Relaxed structures from a DFT study of these cases:
- (cyclopentadienyl)tris(dimethylamido)hafnium adsorbed on a full inhibitor layer of (dimethylamino)trimethylsilane (bound by SiMe3(NMe2) → SiC5H14N* + ½ H2; 2.0 per nm²) on bare W(110)
- the reaction HfCp(NMe2)3 → C11H22HfN3* + H* (by C-H scission; HfCp(NMe2)3 = (cyclopentadienyl)tris(dimethylamido)hafnium) at a full inhibitor layer of (dimethylamino)trimethylsilane (bound by SiMe3(NMe2) → SiC5H14N* + ½ H2; 2.0 per nm²) on bare W(110)
- the reaction HfCp(NMe2)3 → Hf(C5H5)(NMe2)2* + NMe2* (HfCp(NMe2)3 = (cyclopentadienyl)tris(dimethylamido)hafnium) at a full inhibitor layer of (dimethylamino)trimethylsilane (bound by SiMe3(NMe2) → SiC5H14N* + ½ H2; 2.0 per nm²) on bare W(110)
- the reaction [C5H14NSi]* + HfCp(NMe2)3 → NMe2* + [C5H14NSi]Hf(C5H5)(NMe2)2* (HfCp(NMe2)3 = (cyclopentadienyl)tris(dimethylamido)hafnium) at a full inhibitor layer of (dimethylamino)trimethylsilane (bound by SiMe3(NMe2) → SiC5H14N* + ½ H2; 2.0 per nm²) on bare W(110)
- (cyclopentadienyl)tris(dimethylamido)hafnium adsorbed on a full inhibitor layer of (dimethylamino)trimethylsilane (bound by SiMe3(NMe2) → SiC5H14N* + ½ H2; 2.0 per nm²), less one molecule per cell, on bare W(110)
- the reaction HfCp(NMe2)3 → C11H22HfN3* + H* (by C-H scission; HfCp(NMe2)3 = (cyclopentadienyl)tris(dimethylamido)hafnium) at a full inhibitor layer of (dimethylamino)trimethylsilane (bound by SiMe3(NMe2) → SiC5H14N* + ½ H2; 2.0 per nm²), less one molecule per cell, on bare W(110)

They can include metastable forms and reference structures, such as a clean host or a free molecule. Learned potentials proposed many of the starting structures, and made any amorphous part.

A slab (C21H51HfN5Si2W84), relaxed in r2SCAN+rVV10 with the first 42 atoms held:
164
Lattice="12.9382 0 0 -5.9863 11.47 0 0 0 27.5" pbc="T T F"
W 3.862 0.273 6
W 11.586 0.819 6
W 6.373 1.365 6
W 1.159 1.912 6
W 8.883 2.458 6
W 3.669 3.004 6
W -1.545 3.55 6
W 6.179 4.096 6
W 0.965 4.643 6
W 8.69 5.189 6
W 3.476 5.735 6
W -1.738 6.281 6
W 5.986 6.827 6
W 0.772 7.374 6
W 8.497 7.92 6
W 3.283 8.466 6
W -1.931 9.012 6
W 5.793 9.558 6
W 0.579 10.104 6
W -4.635 10.651 6
W 3.09 11.197 6
W 0 0 8.235
W 7.724 0.546 8.235
W 2.51 1.092 8.235
W 10.235 1.639 8.235
W 5.021 2.185 8.235
W -0.193 2.731 8.235
W 7.531 3.277 8.235
W 2.317 3.823 8.235
W 10.042 4.37 8.235
W 4.828 4.916 8.235
W -0.386 5.462 8.235
W 7.338 6.008 8.235
W 2.124 6.554 8.235
W -3.09 7.101 8.235
W 4.635 7.647 8.235
W -0.579 8.193 8.235
W 7.145 8.739 8.235
W 1.931 9.285 8.235
W -3.283 9.832 8.235
W 4.441 10.378 8.235
W -0.772 10.924 8.235
W 3.889 0.257 10.436
W -1.562 3.561 10.439
W 11.593 0.827 10.498
W 6.371 1.379 10.46
W 1.163 1.901 10.479
W 8.88 2.458 10.488
W 3.67 3 10.473
W 6.181 4.118 10.475
W 0.957 4.628 10.481
W 8.677 5.188 10.485
W 3.463 5.715 10.478
W -1.747 6.268 10.472
W 5.974 6.831 10.476
W 0.781 7.382 10.477
W 8.485 7.907 10.474
W 3.284 8.468 10.483
W -1.932 9.011 10.466
W 5.812 9.572 10.468
W 0.589 10.104 10.483
W -4.622 10.655 10.462
W 3.083 11.183 10.478
W 2.549 1.063 12.615
W 10.224 1.63 12.613
W 5.073 2.189 12.595
W 4.79 4.893 12.621
W -0.429 5.476 12.61
W 2.102 6.512 12.62
W -3.107 7.087 12.62
W 4.595 7.666 12.6
W -0.594 8.188 12.62
W 7.138 8.781 12.619
W -3.276 9.787 12.607
W 4.432 10.369 12.643
W -0.747 10.916 12.598
W 7.76 0.497 12.66
W -0.241 2.765 12.674
W 7.547 3.261 12.665
W 2.283 3.787 12.736
W 9.975 4.39 12.711
W 7.3 6.063 12.744
W 1.881 9.215 12.803
W -5.938 11.457 12.812
C 9.344 0.261 14.355
C 2.249 2.104 14.641
H 4.108 10.867 14.573
C 1.747 0.678 14.707
C 1.022 2.999 14.654
H 7.915 3.279 14.714
C 8.943 3.781 14.651
C -0.198 2.089 14.797
C 0.252 0.649 14.924
H 9.847 1.09 14.902
H 5.095 5.887 15.119
N 7.197 6.102 15.134
H 3.137 2.388 15.199
H 9.55 3.036 15.184
H 1.037 3.946 15.194
N 1.863 9.266 15.164
H -3.616 11.405 15.192
H 5.586 0.184 15.301
H -1.064 2.453 15.341
H -2.694 7.178 15.253
H 6.246 7.979 15.324
H 8.015 8.051 15.319
H -0.265 9.3 15.306
H 5.976 4.368 15.361
H 2.802 7.396 15.423
H 0.48 7.707 15.494
H 3.911 8.769 15.456
C 5.966 5.43 15.615
Si 2.06 11.033 15.567
C 7.156 7.48 15.676
C 0.584 8.768 15.738
H 6.769 11.465 15.685
Si 8.669 5.24 15.766
C 2.926 8.426 15.774
H 6.571 1.477 15.944
C 6.415 0.394 15.98
C -2.864 6.439 16.045
H -1.933 5.867 16.129
H 3.223 4.776 16.271
H -4.554 10.133 16.483
H 5.845 5.548 16.7
H 7.149 7.471 16.776
H 0.577 8.888 16.831
Hf 1.104 1.959 16.892
H 2.858 8.445 16.869
H 6.128 0.121 17.002
H 1.629 4.975 17.017
H -3.023 6.979 16.985
H 4.658 2.853 17.09
C 2.637 4.585 17.188
H 3.949 10.724 17.228
C 2.922 11.094 17.244
H 11.383 1.125 17.302
H 10.468 2.634 17.385
N 2.61 3.178 17.54
H 7.535 3.792 17.496
C 8.235 4.631 17.5
H 8.93 0.664 17.582
C -4.393 10.295 17.55
H -3.415 9.857 17.809
N 1.526 0.225 17.897
C 11.264 2.051 17.878
C 3.934 2.721 17.913
N -0.424 2.769 17.969
H 9.148 4.298 18.001
H 3.084 5.185 17.996
H 2.368 10.526 17.998
H 7.808 5.424 18.121
H 7.783 9.711 18.092
H 3.918 1.661 18.172
H -1.211 4.67 18.48
H 4.323 3.284 18.775
H 10.887 1.756 18.869
C -0.511 3.906 18.854
H 0.468 4.371 18.973
C 1.662 0.398 19.335
H 1.627 1.456 19.608
H -3.367 11.463 19.697
H -0.866 3.607 19.853
H -5.128 11.353 19.883

A slab (C21H51HfN5Si2W84), relaxed in r2SCAN+rVV10 with the first 42 atoms held:
164
Lattice="12.9382 0 0 -5.9863 11.47 0 0 0 27.5" pbc="T T F"
W 3.862 0.273 6
W 11.586 0.819 6
W 6.373 1.365 6
W 1.159 1.912 6
W 8.883 2.458 6
W 3.669 3.004 6
W -1.545 3.55 6
W 6.179 4.096 6
W 0.965 4.643 6
W 8.69 5.189 6
W 3.476 5.735 6
W -1.738 6.281 6
W 5.986 6.827 6
W 0.772 7.374 6
W 8.497 7.92 6
W 3.283 8.466 6
W -1.931 9.012 6
W 5.793 9.558 6
W 0.579 10.104 6
W -4.635 10.651 6
W 3.09 11.197 6
W 0 0 8.235
W 7.724 0.546 8.235
W 2.51 1.092 8.235
W 10.235 1.639 8.235
W 5.021 2.185 8.235
W -0.193 2.731 8.235
W 7.531 3.277 8.235
W 2.317 3.823 8.235
W 10.042 4.37 8.235
W 4.828 4.916 8.235
W -0.386 5.462 8.235
W 7.338 6.008 8.235
W 2.124 6.554 8.235
W -3.09 7.101 8.235
W 4.635 7.647 8.235
W -0.579 8.193 8.235
W 7.145 8.739 8.235
W 1.931 9.285 8.235
W -3.283 9.832 8.235
W 4.441 10.378 8.235
W -0.772 10.924 8.235
W 3.874 0.264 10.457
W 11.589 0.827 10.489
W 6.366 1.379 10.458
W 1.157 1.896 10.473
W 8.886 2.459 10.488
W 3.662 2.99 10.474
W -1.547 3.548 10.46
W 6.185 4.116 10.475
W 0.951 4.625 10.477
W 8.682 5.182 10.489
W 3.475 5.733 10.456
W -1.745 6.262 10.474
W 5.978 6.832 10.474
W 0.778 7.383 10.479
W 8.485 7.902 10.467
W 3.28 8.469 10.482
W -1.936 9.014 10.467
W 5.807 9.566 10.46
W 0.582 10.105 10.488
W -4.623 10.658 10.469
W 3.075 11.181 10.467
W 10.236 1.64 12.596
W 5.078 2.185 12.598
W 2.335 3.867 12.617
W 4.812 4.909 12.611
W -0.419 5.464 12.613
W 2.107 6.534 12.619
W -3.102 7.081 12.611
W 4.589 7.658 12.605
W -0.599 8.189 12.625
W 7.136 8.755 12.601
W -3.27 9.794 12.59
W 4.417 10.359 12.627
W -0.754 10.913 12.616
W 7.754 0.499 12.653
W 2.552 1.07 12.728
W 7.553 3.26 12.672
W 9.988 4.379 12.726
W -5.96 11.457 12.734
W -0.211 2.726 12.762
W 7.312 6.054 12.75
W 1.872 9.216 12.816
C 9.338 0.277 14.324
H 4.106 10.882 14.547
C 1.625 2.721 14.55
H 7.904 3.299 14.728
C 8.941 3.78 14.66
C 1.246 0.392 14.772
C -0.076 1.092 14.81
H 9.853 1.122 14.84
C 2.336 1.411 14.824
H 2.143 3.657 14.838
C 0.157 2.571 14.889
H 9.543 3.028 15.189
H 5.138 5.972 15.175
N 7.242 6.134 15.156
N 1.874 9.295 15.179
H -4.61 10.889 15.222
H 5.584 0.187 15.298
H 12.009 0.639 15.301
H -2.643 7.168 15.273
H 6.331 8.033 15.309
H 8.103 8.068 15.313
H -0.252 9.313 15.347
H 3.232 1.336 15.439
H 5.982 4.433 15.4
H 2.834 7.439 15.447
H -0.426 3.256 15.499
H 0.507 7.728 15.529
H 3.931 8.821 15.458
Si 2.061 11.07 15.554
C 6.003 5.494 15.658
C 7.23 7.522 15.674
Si 8.701 5.243 15.774
C 2.951 8.472 15.788
C 0.607 8.79 15.77
H 6.548 1.505 15.923
C 6.41 0.421 15.974
H -1.885 5.835 16.113
C -2.811 6.419 16.055
H 3.307 4.944 16.36
H -2.661 11.022 16.561
H 5.908 5.613 16.745
H 1.589 4.856 16.765
H 7.216 7.532 16.774
H 2.892 8.503 16.883
H 0.615 8.911 16.864
H 6.132 0.152 17
Hf 1.31 1.952 16.964
H -2.948 6.941 17.009
C 2.597 4.65 17.149
H -3.681 9.728 17.201
H 3.956 10.78 17.208
C 2.934 11.163 17.225
H 10.697 2.517 17.328
H 4.85 3.18 17.336
H 11.552 0.97 17.43
C -3.205 10.691 17.448
H 8.957 0.741 17.535
N 2.745 3.257 17.526
H 7.547 3.81 17.502
C 8.284 4.617 17.506
N 1.81 0.203 17.896
C 11.418 1.935 17.928
H 9.197 4.226 17.966
H 2.756 5.317 18.009
H 2.382 10.621 17.998
N -0.254 2.612 18.094
C 4.056 2.978 18.071
H 7.914 5.41 18.163
H -2.463 10.487 18.234
H 4.126 1.931 18.369
H -1.054 4.551 18.416
H 10.94 1.725 18.897
C -0.39 3.81 18.892
H 7.573 10.235 18.903
H 4.263 3.6 18.954
H 0.583 4.276 19.048
C -4.842 11.187 19.093
H 0.418 0.445 19.454
H -0.82 3.583 19.878
H -4.119 10.999 19.9

A slab (C10H28N2Si2W84), relaxed in r2SCAN+rVV10 with the first 42 atoms held:
126
Lattice="12.9382 0 0 -5.9863 11.47 0 0 0 25" pbc="T T F"
W 3.862 0.273 6
W 11.586 0.819 6
W 6.373 1.365 6
W 1.159 1.912 6
W 8.883 2.458 6
W 3.669 3.004 6
W -1.545 3.55 6
W 6.179 4.096 6
W 0.965 4.643 6
W 8.69 5.189 6
W 3.476 5.735 6
W -1.738 6.281 6
W 5.986 6.827 6
W 0.772 7.374 6
W 8.497 7.92 6
W 3.283 8.466 6
W -1.931 9.012 6
W 5.793 9.558 6
W 0.579 10.104 6
W -4.635 10.651 6
W 3.09 11.197 6
W 0 0 8.235
W 7.724 0.546 8.235
W 2.51 1.092 8.235
W 10.235 1.639 8.235
W 5.021 2.185 8.235
W -0.193 2.731 8.235
W 7.531 3.277 8.235
W 2.317 3.823 8.235
W 10.042 4.37 8.235
W 4.828 4.916 8.235
W -0.386 5.462 8.235
W 7.338 6.008 8.235
W 2.124 6.554 8.235
W -3.09 7.101 8.235
W 4.635 7.647 8.235
W -0.579 8.193 8.235
W 7.145 8.739 8.235
W 1.931 9.285 8.235
W -3.283 9.832 8.235
W 4.441 10.378 8.235
W -0.772 10.924 8.235
W 5.804 9.55 10.447
W 3.865 0.271 10.472
W 11.582 0.816 10.475
W 6.368 1.377 10.459
W 1.162 1.914 10.474
W 8.884 2.458 10.487
W 3.67 3 10.469
W -1.539 3.551 10.468
W 6.184 4.112 10.477
W 0.96 4.643 10.47
W 8.686 5.183 10.488
W 3.472 5.729 10.469
W -1.746 6.268 10.473
W 5.981 6.828 10.47
W 0.778 7.384 10.483
W 8.49 7.907 10.478
W 3.28 8.468 10.48
W -1.932 9.015 10.465
W 0.584 10.108 10.487
W -4.632 10.659 10.469
W 3.075 11.184 10.473
W 0.03 0.016 12.629
W 2.519 1.095 12.647
W 10.27 1.632 12.626
W 5.054 2.176 12.616
W -0.197 2.723 12.638
W 2.315 3.812 12.635
W 4.802 4.91 12.615
W -0.399 5.443 12.63
W 2.119 6.536 12.624
W -3.103 7.092 12.621
W 4.596 7.662 12.605
W -0.602 8.184 12.619
W 7.132 8.768 12.607
W -3.282 9.833 12.624
W 4.433 10.35 12.62
W -0.763 10.925 12.624
W 7.759 0.507 12.663
W 7.553 3.254 12.662
W 10.002 4.374 12.731
W 7.308 6.058 12.743
W 1.879 9.226 12.809
C 9.387 0.264 14.317
H 4.159 10.869 14.528
C 8.934 3.775 14.638
H 7.89 3.308 14.705
H 9.954 1.094 14.812
N 7.204 6.089 15.132
H 9.523 3.023 15.176
H 5.104 5.832 15.151
H -2.721 7.23 15.17
N 1.884 9.328 15.185
H 6.213 7.946 15.322
H 7.98 8.063 15.308
H 6.018 4.332 15.378
H 2.683 7.391 15.433
H 3.894 8.678 15.442
H -0.235 9.514 15.354
H 5.786 0.387 15.459
H 0.393 7.865 15.496
C 5.992 5.393 15.63
Si 2.213 11.071 15.631
Si 8.7 5.254 15.74
C 7.137 7.471 15.668
C 2.892 8.409 15.778
C 0.576 8.911 15.761
H -1.903 5.935 16.02
C -2.849 6.482 15.963
C 6.648 0.526 16.111
H 6.88 1.595 16.097
H 5.891 5.509 16.716
H 7.137 7.465 16.767
H -2.993 7.024 16.904
H 2.846 8.434 16.873
H 0.59 9 16.857
H 6.376 0.254 17.137
H 4.225 10.656 17.091
C 3.227 11.08 17.215
H 9.335 0.652 17.529
H 7.619 3.82 17.506
C 8.359 4.623 17.481
H 9.293 4.222 17.886
H 2.729 10.556 18.034
H 8.029 5.411 18.164

A slab (C10H28N2Si2W84), relaxed in r2SCAN+rVV10 with the first 42 atoms held:
126
Lattice="12.9382 0 0 -5.9863 11.47 0 0 0 25" pbc="T T F"
W 3.862 0.273 6
W 11.586 0.819 6
W 6.373 1.365 6
W 1.159 1.912 6
W 8.883 2.458 6
W 3.669 3.004 6
W -1.545 3.55 6
W 6.179 4.096 6
W 0.965 4.643 6
W 8.69 5.189 6
W 3.476 5.735 6
W -1.738 6.281 6
W 5.986 6.827 6
W 0.772 7.374 6
W 8.497 7.92 6
W 3.283 8.466 6
W -1.931 9.012 6
W 5.793 9.558 6
W 0.579 10.104 6
W -4.635 10.651 6
W 3.09 11.197 6
W 0 0 8.235
W 7.724 0.546 8.235
W 2.51 1.092 8.235
W 10.235 1.639 8.235
W 5.021 2.185 8.235
W -0.193 2.731 8.235
W 7.531 3.277 8.235
W 2.317 3.823 8.235
W 10.042 4.37 8.235
W 4.828 4.916 8.235
W -0.386 5.462 8.235
W 7.338 6.008 8.235
W 2.124 6.554 8.235
W -3.09 7.101 8.235
W 4.635 7.647 8.235
W -0.579 8.193 8.235
W 7.145 8.739 8.235
W 1.931 9.285 8.235
W -3.283 9.832 8.235
W 4.441 10.378 8.235
W -0.772 10.924 8.235
W 3.86 0.269 10.471
W 11.577 0.814 10.475
W 6.362 1.37 10.453
W 1.158 1.912 10.473
W 8.881 2.457 10.48
W 3.666 3.003 10.471
W -1.535 3.546 10.46
W 6.184 4.109 10.479
W 0.965 4.646 10.468
W 8.685 5.192 10.481
W 3.477 5.73 10.47
W -1.739 6.276 10.474
W 5.981 6.834 10.463
W 0.783 7.388 10.482
W 8.491 7.916 10.484
W 3.283 8.471 10.481
W -1.932 9.013 10.469
W 5.804 9.551 10.454
W 0.582 10.11 10.484
W -4.638 10.656 10.474
W 3.075 11.186 10.482
W 0.013 0.015 12.631
W 2.508 1.099 12.643
W 5.028 2.184 12.619
W -0.208 2.725 12.627
W 2.307 3.816 12.636
W 4.809 4.905 12.629
W -0.397 5.465 12.64
W 2.132 6.541 12.621
W -3.066 7.15 12.645
W 4.641 7.634 12.613
W -0.595 8.195 12.624
W 7.146 8.736 12.629
W -3.286 9.84 12.637
W 4.438 10.358 12.623
W -0.767 10.928 12.622
W 7.748 0.537 12.664
W 10.239 1.662 12.651
W 7.497 3.253 12.655
W 10.041 4.384 12.656
W 7.373 5.998 12.697
W 1.893 9.232 12.806
C 9.369 0.276 14.319
C 8.287 4.641 14.328
H 4.161 10.901 14.534
H 7.793 3.652 14.649
H 9.402 4.417 14.57
H 9.896 1.144 14.808
H 6.198 8.334 15.161
N 1.866 9.331 15.171
H 4.835 6.157 15.303
H -0.256 9.514 15.329
H 5.765 0.371 15.418
H 2.666 7.395 15.434
H -3.245 7.486 15.416
H 0.375 7.865 15.472
H 3.875 8.681 15.453
Si 2.191 11.073 15.628
C 0.555 8.911 15.738
C 2.869 8.414 15.775
Si 8.112 5.624 15.979
C 6.618 0.524 16.079
H 6.841 1.595 16.05
H -2.412 6.088 16.098
C 6.658 8.003 16.118
C 5.385 5.965 16.245
N 6.698 6.568 16.227
C -3.317 6.696 16.174
H 7.657 8.434 16.166
H 5.445 4.882 16.366
H 0.561 8.999 16.833
H 2.81 8.442 16.869
H 6.054 8.432 16.931
H 6.334 0.263 17.104
H 9.001 3.608 17.109
H 4.783 6.369 17.07
H 4.191 10.655 17.102
H 7.242 3.643 17.241
H -3.321 7.181 17.155
C 3.193 11.08 17.217
C 8.141 4.264 17.269
H 9.297 0.65 17.535
H 2.685 10.553 18.03
H 8.219 4.688 18.273

A slab (C21H51HfN5Si2W84), relaxed in r2SCAN+rVV10 with the first 42 atoms held:
164
Lattice="12.9382 0 0 -5.9863 11.47 0 0 0 27.5" pbc="T T F"
W 3.862 0.273 6
W 11.586 0.819 6
W 6.373 1.365 6
W 1.159 1.912 6
W 8.883 2.458 6
W 3.669 3.004 6
W -1.545 3.55 6
W 6.179 4.096 6
W 0.965 4.643 6
W 8.69 5.189 6
W 3.476 5.735 6
W -1.738 6.281 6
W 5.986 6.827 6
W 0.772 7.374 6
W 8.497 7.92 6
W 3.283 8.466 6
W -1.931 9.012 6
W 5.793 9.558 6
W 0.579 10.104 6
W -4.635 10.651 6
W 3.09 11.197 6
W 0 0 8.235
W 7.724 0.546 8.235
W 2.51 1.092 8.235
W 10.235 1.639 8.235
W 5.021 2.185 8.235
W -0.193 2.731 8.235
W 7.531 3.277 8.235
W 2.317 3.823 8.235
W 10.042 4.37 8.235
W 4.828 4.916 8.235
W -0.386 5.462 8.235
W 7.338 6.008 8.235
W 2.124 6.554 8.235
W -3.09 7.101 8.235
W 4.635 7.647 8.235
W -0.579 8.193 8.235
W 7.145 8.739 8.235
W 1.931 9.285 8.235
W -3.283 9.832 8.235
W 4.441 10.378 8.235
W -0.772 10.924 8.235
W 5.796 9.548 10.446
W 3.876 0.282 10.47
W 11.591 0.831 10.486
W 6.366 1.376 10.454
W 1.167 1.915 10.499
W 8.892 2.466 10.483
W 3.656 2.986 10.501
W -1.533 3.55 10.473
W 6.183 4.107 10.482
W 0.947 4.618 10.484
W 8.685 5.188 10.48
W 3.461 5.722 10.465
W -1.744 6.262 10.473
W 5.976 6.824 10.465
W 0.781 7.384 10.484
W 8.493 7.905 10.46
W 3.28 8.467 10.478
W -1.927 9.015 10.452
W 0.589 10.111 10.489
W -4.629 10.666 10.46
W 3.077 11.184 10.47
W -3.258 9.782 12.546
W 10.256 1.656 12.597
W 4.864 4.906 12.618
W -0.402 5.46 12.613
W 2.126 6.565 12.597
W -3.085 7.079 12.606
W 4.594 7.651 12.613
W -0.581 8.196 12.601
W 7.118 8.73 12.569
W 4.391 10.35 12.619
W -0.762 10.921 12.611
W 6.941 11.463 12.594
W 7.75 0.502 12.662
W 4.986 2.172 12.686
W 7.571 3.297 12.651
W 2.279 3.771 12.731
W 9.993 4.38 12.731
W 7.307 6.061 12.732
W 2.506 1.044 12.775
W -0.198 2.736 12.823
W 1.871 9.249 12.836
H 6.771 1.934 13.686
C 9.358 0.32 14.288
C 4.415 3.754 14.481
H 4.141 10.927 14.508
H 7.707 3.966 14.637
H -5.351 10.328 14.607
H 9.927 1.197 14.687
H 4.601 2.64 14.665
C 8.852 4.013 14.657
H 0.004 0.516 14.781
N 3.001 4.03 14.811
H 3.286 6.092 14.799
N 2.106 0.33 14.938
H -2.476 7.505 14.92
H -3 9.863 14.92
H 0.193 4.986 15.041
H 8.278 8.366 15.004
H 5.071 4.2 15.226
H 6.512 8.351 15.229
C -5.221 11.278 15.169
N -0.237 2.915 15.295
H 9.112 3.144 15.271
H -1.496 4.58 15.313
N 7.427 6.464 15.311
N 1.873 9.517 15.306
H -0.232 9.735 15.415
H -1.921 11.188 15.384
H 5.912 0.727 15.505
Hf 1.841 2.396 15.5
C 2.878 5.315 15.474
C -2.942 10.822 15.475
C -0.475 4.326 15.609
H 5.364 6.279 15.631
C 7.462 7.908 15.563
H 0.356 8.084 15.597
H 3.87 8.838 15.565
H 10.682 2.556 15.711
H 1.837 5.552 15.684
Si 8.932 5.565 15.706
H 2.618 7.607 15.692
Si 2.254 11.249 15.682
C -2.668 6.88 15.809
C 2.87 8.629 15.948
C 0.556 9.128 15.859
H 11.702 1.136 15.951
C 11.658 2.215 16.053
C 6.297 5.962 16.101
H -1.704 6.465 16.098
C 6.751 0.782 16.197
H 6.325 4.875 16.161
H -5.456 11.078 16.224
H 7.058 1.832 16.253
H 3.443 5.361 16.413
H -3.162 10.579 16.525
H -2.985 7.56 16.611
H 7.581 8.133 16.635
H -0.36 4.535 16.687
H 2.854 8.738 17.039
H 0.538 9.233 16.955
H -1.221 2.458 17.12
H 6.336 6.349 17.129
H 4.291 10.834 17.128
H 6.441 0.47 17.2
C 3.313 11.306 17.246
H 4.104 0.957 17.279
H 4.232 3.605 17.268
H 9.466 0.889 17.496
C 3.283 1.622 17.492
C 3.35 3.025 17.495
C 8.867 4.961 17.498
H 8.107 4.196 17.669
H 9.836 4.512 17.743
C 2.073 3.528 17.834
C 1.963 1.248 17.851
H 1.8 4.567 17.938
H 1.598 0.241 17.981
C 1.226 2.425 18.07
H 2.817 10.849 18.107
H 8.702 5.773 18.212
H 0.202 2.476 18.401

A slab (C21H51HfN5Si2W84), relaxed in r2SCAN+rVV10 with the first 42 atoms held:
164
Lattice="12.9382 0 0 -5.9863 11.47 0 0 0 27.5" pbc="T T F"
W 3.862 0.273 6
W 11.586 0.819 6
W 6.373 1.365 6
W 1.159 1.912 6
W 8.883 2.458 6
W 3.669 3.004 6
W -1.545 3.55 6
W 6.179 4.096 6
W 0.965 4.643 6
W 8.69 5.189 6
W 3.476 5.735 6
W -1.738 6.281 6
W 5.986 6.827 6
W 0.772 7.374 6
W 8.497 7.92 6
W 3.283 8.466 6
W -1.931 9.012 6
W 5.793 9.558 6
W 0.579 10.104 6
W -4.635 10.651 6
W 3.09 11.197 6
W 0 0 8.235
W 7.724 0.546 8.235
W 2.51 1.092 8.235
W 10.235 1.639 8.235
W 5.021 2.185 8.235
W -0.193 2.731 8.235
W 7.531 3.277 8.235
W 2.317 3.823 8.235
W 10.042 4.37 8.235
W 4.828 4.916 8.235
W -0.386 5.462 8.235
W 7.338 6.008 8.235
W 2.124 6.554 8.235
W -3.09 7.101 8.235
W 4.635 7.647 8.235
W -0.579 8.193 8.235
W 7.145 8.739 8.235
W 1.931 9.285 8.235
W -3.283 9.832 8.235
W 4.441 10.378 8.235
W -0.772 10.924 8.235
W 5.975 6.842 10.441
W 5.796 9.553 10.446
W 3.866 0.277 10.473
W 11.588 0.835 10.49
W 6.352 1.369 10.451
W 1.17 1.918 10.509
W 8.884 2.457 10.474
W 3.655 2.983 10.506
W -1.528 3.547 10.472
W 6.188 4.105 10.469
W 0.957 4.617 10.495
W 8.685 5.189 10.469
W 3.468 5.72 10.466
W -1.734 6.272 10.472
W 0.787 7.383 10.484
W 8.488 7.908 10.467
W 3.28 8.474 10.479
W -1.931 9.012 10.462
W 0.583 10.107 10.491
W -4.635 10.667 10.466
W 3.074 11.186 10.473
W 12.911 0.006 12.595
W 10.226 1.676 12.62
W 7.519 3.265 12.63
W 10.018 4.402 12.635
W 4.885 4.927 12.583
W -0.392 5.484 12.627
W 2.141 6.571 12.597
W -3.062 7.13 12.627
W 4.644 7.639 12.613
W -0.59 8.194 12.619
W 7.144 8.697 12.588
W -3.275 9.783 12.571
W 4.391 10.355 12.613
W -0.779 10.919 12.616
W 7.723 0.512 12.661
W 4.981 2.156 12.689
W 7.374 5.979 12.705
W 2.486 1.039 12.801
W -0.208 2.75 12.834
W 2.304 3.78 12.777
W 1.864 9.25 12.832
H 6.761 1.938 13.716
C 9.325 0.302 14.275
C 4.319 3.777 14.418
C 8.242 4.709 14.4
H 4.109 10.919 14.51
H 9.383 4.498 14.555
H 12.801 0.219 14.715
H 9.857 1.206 14.674
H 7.79 3.694 14.67
H 4.997 4.594 14.791
H 3.263 6.089 14.847
H 4.728 2.847 14.877
N 2.943 4.033 14.86
H 7.628 10.088 14.92
N 1.995 0.282 14.96
H 0.2 5.085 15.008
H -3.042 9.849 14.973
N -0.294 3.024 15.223
C -5.296 11.143 15.231
H -1.503 4.753 15.323
N 1.812 9.523 15.288
H 6.212 7.524 15.419
H -0.295 9.744 15.394
H -2.004 11.221 15.41
H 5.847 0.69 15.512
Hf 1.756 2.378 15.49
C 2.861 5.32 15.531
C -3.009 10.818 15.511
H 10.604 2.675 15.558
C -0.484 4.439 15.577
H 0.289 8.093 15.579
H 3.807 8.862 15.559
H -2.791 6.9 15.661
H 2.569 7.618 15.663
H 8.706 7.902 15.68
Si 2.205 11.249 15.668
H 11.623 1.247 15.812
H 1.833 5.573 15.779
C 0.493 9.138 15.839
C 11.572 2.325 15.936
C 2.808 8.639 15.932
Si 8.122 5.524 16.119
C 6.698 0.779 16.186
H 6.979 1.837 16.207
C 9.188 7.056 16.172
H -5.572 11.181 16.295
H 3.466 5.346 16.445
C 5.97 7.194 16.434
H 4.879 7.165 16.517
H -3.218 10.58 16.564
H -0.325 4.617 16.653
N 6.516 5.874 16.692
H 0.476 9.244 16.934
H 11.6 2.55 17.009
H 2.785 8.737 17.025
H 9.932 4.194 17.133
H 6.337 7.951 17.15
H 4.245 10.829 17.103
H 6.412 0.49 17.202
H -3.54 7.326 17.214
C 3.272 11.311 17.225
H 3.984 0.913 17.328
H 8.418 3.309 17.297
H 4.136 3.552 17.257
C 8.867 4.305 17.342
H 9.438 0.894 17.464
C 3.166 1.588 17.518
C 3.248 2.989 17.495
C 1.973 3.512 17.815
C 1.839 1.233 17.869
H 1.715 4.555 17.903
H 1.466 0.232 18.02
C 6.089 5.385 17.992
C 1.11 2.422 18.057
H 6.355 4.337 18.133
H 5 5.467 18.079
H 2.779 10.866 18.094
H 0.082 2.489 18.374
H 8.772 4.67 18.367
H 6.516 5.961 18.83
